Relaxed structures: Fm-3m Pd(111) on C2/c Cu6Sn5(100)

11 cells of Pd(111) on 1 of Cu6Sn5(100), with [2-31] along [010]; the film is strained by +1.8% and −3.4% in the plane and +1.0% along its normal. The learned potential PET-MAD placed the film on the substrate, for up to three pairs of terminations. DFT then relaxed up to 6 Å on each side of the interface, with the rest of the substrate held and the rest of the film rigid, and the same atoms of each slab alone.

The interface (Cu36Pd66Sn30), relaxed in r2SCAN+rVV10:
132
Lattice="7.2367 0 0 0 9.8239 0 0 0 43.2" pbc="T T F"
Sn 6.291 4.274 7.496
Sn 0.934 9.192 7.492
Cu 0.19 1.898 7.802
Cu 7.044 6.812 7.798
Sn 2.65 2.724 8.451
Sn 4.585 7.64 8.451
Cu 3.293 0.071 8.736
Cu 3.943 4.985 8.734
Sn 5.764 0.724 9.507
Sn 1.47 5.638 9.501
Cu 0.103 3.275 9.833
Cu 7.133 8.185 9.834
Cu 1.169 0.83 9.866
Cu 6.066 5.744 9.864
Cu 3.475 1.439 10.846
Cu 3.76 6.348 10.846
Sn 4.862 3.676 10.909
Sn 2.376 8.586 10.908
Cu 0.068 4.696 11.866
Cu 7.169 9.605 11.868
Sn 1.151 2.243 12.082
Sn 6.087 7.153 12.083
Sn 4.742 0.231 12.845
Sn 2.495 5.144 12.845
Cu 3.591 2.709 13.064
Cu 3.646 7.621 13.064
Sn 6.066 3.627 13.991
Sn 1.171 8.539 13.991
Cu 7.058 1.012 14.059
Cu 0.179 5.924 14.059
Sn 2.182 1.638 15.158
Cu 4.794 1.638 15.158
Cu 3.618 4.094 15.158
Cu 2.443 6.55 15.158
Sn 5.054 6.55 15.158
Cu 3.618 9.006 15.158
Cu 7.058 2.265 16.256
Sn 1.171 4.561 16.325
Cu 0.179 7.176 16.256
Sn 6.066 9.473 16.325
Cu 3.591 0.567 17.251
Cu 3.646 5.479 17.251
Sn 4.742 3.045 17.47
Sn 2.495 7.957 17.47
Sn 1.171 1.057 18.177
Sn 6.067 5.962 18.184
Cu 7.191 3.502 18.467
Cu 0.052 8.409 18.474
Sn 2.45 4.437 19.349
Sn 4.792 9.321 19.366
Cu 3.539 1.792 19.488
Cu 3.718 6.753 19.494
Cu 0.068 0.124 20.393
Cu 1.273 2.392 20.448
Cu 7.166 4.998 20.414
Cu 5.944 7.281 20.478
Sn 1.407 7.39 20.651
Sn 5.86 2.485 20.769
Cu 3.453 3.19 21.586
Cu 3.75 7.942 21.798
Sn 2.935 0.629 22.012
Sn 4.539 5.445 22.097
Cu 7.03 6.349 22.497
Sn 6.124 9.043 22.513
Cu 0.373 1.429 22.551
Sn 1.137 4.098 22.552
Pd 1.525 8.4 23.225
Pd 5.034 2.039 23.414
Pd 3.13 3.879 24.239
Pd 4.184 9.274 24.247
Pd 3.607 6.661 24.272
Pd 2.277 1.277 24.434
Pd 5.685 4.861 24.381
Pd 1.111 5.781 24.544
Pd 0.222 2.97 24.626
Pd 6.275 7.509 24.603
Pd 6.906 0.335 24.71
Pd 3.965 1.006 26.554
Pd 4.612 3.632 26.571
Pd 3.252 8.133 26.577
Pd 1.343 0.103 26.734
Pd 1.983 2.794 26.7
Pd 2.656 5.433 26.675
Pd 5.204 6.328 26.727
Pd 0.674 7.291 26.734
Pd 6.532 1.869 26.845
Pd 7.218 4.598 26.759
Pd 5.84 9.001 26.813
Pd 3.547 2.519 28.912
Pd 2.229 6.993 28.941
Pd 2.893 9.667 28.92
Pd 5.481 0.727 29.006
Pd 0.917 1.645 28.991
Pd 6.154 3.437 28.978
Pd 1.564 4.317 28.97
Pd 4.18 5.178 28.953
Pd 6.819 6.12 28.98
Pd 4.82 7.858 28.98
Pd 0.248 8.793 28.988
Pd 7.059 0.488 31.219
Pd 2.453 1.381 31.219
Pd 5.085 2.275 31.219
Pd 0.48 3.168 31.219
Pd 3.111 4.061 31.219
Pd 5.743 4.954 31.219
Pd 1.138 5.847 31.219
Pd 3.769 6.74 31.219
Pd 6.401 7.633 31.219
Pd 1.796 8.526 31.219
Pd 4.427 9.419 31.219
Pd 1.392 0.249 33.458
Pd 4.024 1.142 33.458
Pd 6.655 2.035 33.458
Pd 2.05 2.928 33.458
Pd 4.681 3.821 33.458
Pd 0.076 4.714 33.458
Pd 2.708 5.607 33.458
Pd 5.339 6.5 33.458
Pd 0.734 7.393 33.458
Pd 3.366 8.286 33.458
Pd 5.997 9.179 33.458
Pd 2.966 0.014 35.731
Pd 5.598 0.907 35.731
Pd 0.993 1.8 35.731
Pd 3.624 2.693 35.731
Pd 6.256 3.586 35.731
Pd 1.651 4.479 35.731
Pd 4.282 5.372 35.731
Pd 6.914 6.266 35.731
Pd 2.309 7.159 35.731
Pd 4.94 8.052 35.731
Pd 0.335 8.945 35.731

The strained slab of Fm-3m Pd(111) alone (Pd66), relaxed in r2SCAN+rVV10:
66
Lattice="7.2367 0 0 0 9.8239 0 0 0 25.6" pbc="T T F"
Pd 6.982 0.33 7.172
Pd 2.377 1.223 7.171
Pd 5.008 2.117 7.172
Pd 0.404 3.01 7.171
Pd 3.036 3.904 7.171
Pd 5.667 4.796 7.172
Pd 1.062 5.689 7.172
Pd 3.694 6.582 7.171
Pd 6.325 7.475 7.171
Pd 1.72 8.368 7.171
Pd 4.351 9.261 7.173
Pd 1.317 0.103 9.434
Pd 3.948 0.996 9.435
Pd 6.58 1.888 9.434
Pd 1.975 2.782 9.433
Pd 4.606 3.674 9.434
Pd 0.001 4.567 9.434
Pd 2.633 5.461 9.434
Pd 5.264 6.354 9.434
Pd 0.659 7.247 9.434
Pd 3.29 8.14 9.434
Pd 5.922 9.033 9.435
Pd 5.512 0.746 11.678
Pd 0.907 1.639 11.678
Pd 3.538 2.532 11.678
Pd 6.17 3.425 11.678
Pd 1.565 4.318 11.678
Pd 4.196 5.211 11.678
Pd 6.828 6.104 11.678
Pd 2.222 6.997 11.678
Pd 4.854 7.89 11.678
Pd 0.249 8.783 11.678
Pd 2.88 9.676 11.678
Pd 7.076 0.499 13.927
Pd 2.471 1.392 13.927
Pd 5.103 2.285 13.927
Pd 0.498 3.178 13.927
Pd 3.129 4.071 13.927
Pd 5.761 4.965 13.927
Pd 1.155 5.858 13.927
Pd 3.787 6.751 13.927
Pd 6.418 7.644 13.927
Pd 1.813 8.537 13.927
Pd 4.445 9.43 13.927
Pd 1.41 0.259 16.166
Pd 4.041 1.153 16.166
Pd 6.673 2.046 16.166
Pd 2.068 2.939 16.166
Pd 4.699 3.832 16.166
Pd 0.094 4.725 16.166
Pd 2.726 5.618 16.166
Pd 5.357 6.511 16.166
Pd 0.752 7.404 16.166
Pd 3.384 8.297 16.166
Pd 6.015 9.19 16.166
Pd 2.984 0.025 18.439
Pd 5.616 0.918 18.439
Pd 1.011 1.811 18.439
Pd 3.642 2.704 18.439
Pd 6.274 3.597 18.439
Pd 1.669 4.49 18.439
Pd 4.3 5.383 18.439
Pd 6.932 6.276 18.439
Pd 2.326 7.169 18.439
Pd 4.958 8.062 18.439
Pd 0.353 8.956 18.439

The interface (Cu36Pd66Sn30), relaxed in r2SCAN+rVV10:
132
Lattice="7.2367 0 0 0 9.8239 0 0 0 43.2" pbc="T T F"
Sn 6.235 1.879 7.521
Sn 1.001 6.79 7.517
Cu 0.126 4.213 7.845
Cu 7.111 9.12 7.846
Sn 4.963 4.848 8.616
Sn 2.27 9.757 8.615
Cu 4.841 0.044 8.79
Cu 3.761 2.361 8.793
Cu 2.394 4.956 8.79
Cu 3.477 7.271 8.795
Sn 1.247 2.819 9.787
Sn 5.989 7.73 9.785
Cu 7.097 0.613 9.906
Cu 0.14 5.525 9.906
Cu 3.629 3.85 10.826
Cu 3.606 8.762 10.827
Sn 4.806 1.417 11.088
Sn 2.433 6.328 11.087
Sn 6.087 4.31 11.801
Sn 1.151 9.222 11.801
Cu 0.021 1.913 12.054
Cu 7.216 6.828 12.052
Cu 3.44 0.194 13.033
Sn 2.448 2.809 12.964
Cu 3.797 5.106 13.033
Sn 4.789 7.721 12.964
Cu 1.175 0.82 14.132
Sn 5.801 0.82 14.132
Cu 0 3.276 14.132
Sn 1.436 5.732 14.132
Cu 6.062 5.732 14.132
Cu 0 8.188 14.132
Cu 3.44 1.447 15.23
Cu 3.797 6.359 15.23
Sn 4.789 3.743 15.299
Sn 2.448 8.655 15.299
Cu 0.027 4.661 16.225
Cu 7.21 9.573 16.225
Sn 1.123 2.227 16.444
Sn 6.113 7.139 16.444
Sn 4.742 0.231 17.23
Sn 2.495 5.144 17.23
Cu 3.591 2.709 17.449
Cu 3.646 7.621 17.449
Sn 6.014 3.655 18.321
Sn 1.221 8.569 18.321
Cu 7.023 1.001 18.396
Cu 0.227 5.922 18.413
Sn 2.171 1.569 19.463
Cu 4.776 1.645 19.548
Sn 5.081 6.459 19.501
Cu 3.613 4.05 19.593
Cu 2.49 6.589 19.551
Cu 3.671 8.935 19.566
Cu 7.019 2.383 20.426
Cu 0.227 7.328 20.451
Sn 1.215 4.62 20.695
Sn 6.018 9.568 20.852
Cu 3.513 0.54 21.608
Cu 3.581 5.338 21.779
Sn 2.864 7.869 22.021
Sn 4.443 2.896 22.081
Sn 6.03 6.349 22.448
Sn 1.092 1.405 22.465
Cu 6.899 3.693 22.5
Cu 0.365 8.588 22.587
Pd 1.381 5.758 23.229
Pd 4.981 9.234 23.475
Pd 3.043 1.244 24.195
Pd 4.083 6.633 24.183
Pd 5.585 2.215 24.347
Pd 3.478 4.031 24.266
Pd 2.183 8.455 24.445
Pd 1.005 3.099 24.506
Pd 0.155 0.341 24.59
Pd 6.158 4.856 24.579
Pd 6.796 7.495 24.688
Pd 4.519 0.987 26.533
Pd 3.88 8.184 26.524
Pd 2.559 2.788 26.649
Pd 3.16 5.499 26.553
Pd 1.895 0.156 26.682
Pd 7.119 1.954 26.73
Pd 5.104 3.683 26.707
Pd 0.581 4.645 26.692
Pd 1.241 7.277 26.715
Pd 5.743 6.351 26.791
Pd 6.447 9.055 26.808
Pd 6.059 0.794 28.945
Pd 1.467 1.674 28.944
Pd 4.084 2.535 28.925
Pd 2.133 4.352 28.91
Pd 2.8 7.029 28.894
Pd 3.454 9.703 28.885
Pd 6.726 3.479 28.95
Pd 4.725 5.216 28.957
Pd 0.154 6.148 28.962
Pd 5.392 7.912 28.974
Pd 0.821 8.826 28.965
Pd 0.387 0.524 31.191
Pd 3.018 1.417 31.191
Pd 5.65 2.311 31.191
Pd 1.045 3.204 31.191
Pd 3.676 4.097 31.191
Pd 6.308 4.99 31.191
Pd 1.702 5.883 31.191
Pd 4.334 6.776 31.191
Pd 6.966 7.669 31.191
Pd 2.36 8.562 31.191
Pd 4.992 9.455 31.191
Pd 1.957 0.285 33.43
Pd 4.588 1.178 33.43
Pd 7.22 2.071 33.43
Pd 2.615 2.964 33.43
Pd 5.246 3.857 33.43
Pd 0.641 4.75 33.43
Pd 3.273 5.643 33.43
Pd 5.904 6.536 33.43
Pd 1.299 7.429 33.43
Pd 3.931 8.322 33.43
Pd 6.562 9.215 33.43
Pd 3.531 0.05 35.703
Pd 6.163 0.943 35.703
Pd 1.558 1.836 35.703
Pd 4.189 2.729 35.703
Pd 6.821 3.622 35.703
Pd 2.216 4.515 35.703
Pd 4.847 5.408 35.703
Pd 0.242 6.302 35.703
Pd 2.873 7.195 35.703
Pd 5.505 8.088 35.703
Pd 0.9 8.981 35.703

The interface (Cu36Pd66Sn30), relaxed in r2SCAN+rVV10:
132
Lattice="7.2367 0 0 0 9.8239 0 0 0 43.2" pbc="T T F"
Sn 4.704 1.165 7.62
Sn 2.517 6.07 7.623
Cu 3.947 3.731 7.69
Cu 3.28 8.64 7.691
Sn 6.374 4.41 8.333
Sn 0.853 9.327 8.332
Cu 7.101 1.897 8.696
Cu 0.128 6.81 8.694
Sn 2.405 2.675 9.44
Sn 4.831 7.585 9.435
Cu 3.351 0.115 9.767
Cu 3.882 5.029 9.768
Sn 5.718 0.816 10.684
Cu 0.048 3.306 10.731
Sn 1.518 5.736 10.686
Cu 7.185 8.218 10.731
Cu 1.111 0.79 10.78
Cu 6.124 5.702 10.781
Cu 3.395 1.439 11.888
Sn 4.825 3.691 11.894
Cu 3.841 6.352 11.886
Sn 2.413 8.604 11.893
Cu 0.027 4.661 12.832
Cu 7.21 9.573 12.832
Sn 1.123 2.227 13.052
Sn 6.113 7.139 13.052
Sn 4.742 0.231 13.837
Sn 2.495 5.144 13.837
Cu 3.591 2.709 14.056
Cu 3.646 7.621 14.056
Sn 6.066 3.627 14.982
Sn 1.171 8.539 14.982
Cu 7.058 1.012 15.051
Cu 0.179 5.924 15.051
Sn 2.182 1.638 16.149
Cu 4.794 1.638 16.149
Cu 3.618 4.094 16.149
Cu 2.443 6.55 16.149
Sn 5.054 6.55 16.149
Cu 3.618 9.006 16.149
Cu 7.058 2.265 17.248
Cu 0.179 7.176 17.248
Sn 1.171 4.561 17.317
Sn 6.066 9.473 17.317
Cu 3.602 0.583 18.202
Cu 3.646 5.499 18.186
Sn 4.776 3.082 18.415
Sn 2.462 8.012 18.412
Sn 1.108 1.024 19.261
Sn 6.117 5.941 19.259
Cu 7.14 3.489 19.526
Cu 0.086 8.397 19.532
Sn 2.339 4.436 20.23
Cu 3.498 1.862 20.317
Cu 3.763 6.794 20.294
Sn 4.88 9.373 20.311
Cu 1.063 2.429 21.548
Cu 6.194 7.388 21.556
Cu 0.1 4.704 21.824
Sn 1.496 7.01 21.824
Cu 7.155 9.684 21.8
Sn 5.748 2.274 21.965
Cu 3.281 3.243 22.32
Sn 4.698 5.418 22.342
Sn 2.532 0.467 22.365
Cu 3.916 8.053 22.398
Pd 2.03 4.84 23.942
Pd 5.976 8.361 24.036
Pd 0.084 3.022 24.051
Pd 6.656 5.719 24.134
Pd 0.67 0.345 24.243
Pd 5.321 1.177 24.301
Pd 1.37 7.535 24.323
Pd 2.662 2.119 24.435
Pd 4.69 3.84 24.39
Pd 3.956 6.601 24.507
Pd 3.373 9.25 24.545
Pd 6.89 1.518 26.533
Pd 1.578 3.309 26.529
Pd 6.235 4.168 26.535
Pd 0.976 5.926 26.483
Pd 0.293 8.637 26.543
Pd 4.254 2.34 26.631
Pd 3.573 5.021 26.612
Pd 5.607 6.829 26.561
Pd 4.966 9.491 26.628
Pd 2.24 0.6 26.666
Pd 2.906 7.733 26.71
Pd 1.192 1.758 28.841
Pd 5.812 2.632 28.834
Pd 3.164 3.506 28.844
Pd 0.535 4.424 28.809
Pd 5.149 5.298 28.837
Pd 7.137 7.088 28.806
Pd 6.486 9.779 28.839
Pd 3.845 0.826 28.869
Pd 2.51 6.182 28.858
Pd 4.513 7.97 28.869
Pd 1.85 8.888 28.882
Pd 0.782 0.203 31.097
Pd 5.388 1.096 31.097
Pd 2.756 1.989 31.097
Pd 0.125 2.882 31.097
Pd 4.73 3.775 31.097
Pd 2.098 4.668 31.097
Pd 6.703 5.561 31.097
Pd 4.072 6.454 31.097
Pd 1.44 7.347 31.097
Pd 6.045 8.24 31.097
Pd 3.414 9.133 31.097
Pd 2.353 0.442 33.336
Pd 6.958 1.336 33.336
Pd 4.326 2.229 33.336
Pd 1.695 3.122 33.336
Pd 6.3 4.015 33.336
Pd 3.668 4.908 33.336
Pd 1.037 5.801 33.336
Pd 5.642 6.694 33.336
Pd 3.01 7.587 33.336
Pd 0.379 8.48 33.336
Pd 4.984 9.373 33.336
Pd 3.927 0.677 35.609
Pd 1.296 1.57 35.609
Pd 5.901 2.463 35.609
Pd 3.269 3.356 35.609
Pd 0.638 4.249 35.609
Pd 5.243 5.143 35.609
Pd 2.611 6.036 35.609
Pd 7.217 6.929 35.609
Pd 4.585 7.822 35.609
Pd 1.953 8.715 35.609
Pd 6.559 9.608 35.609
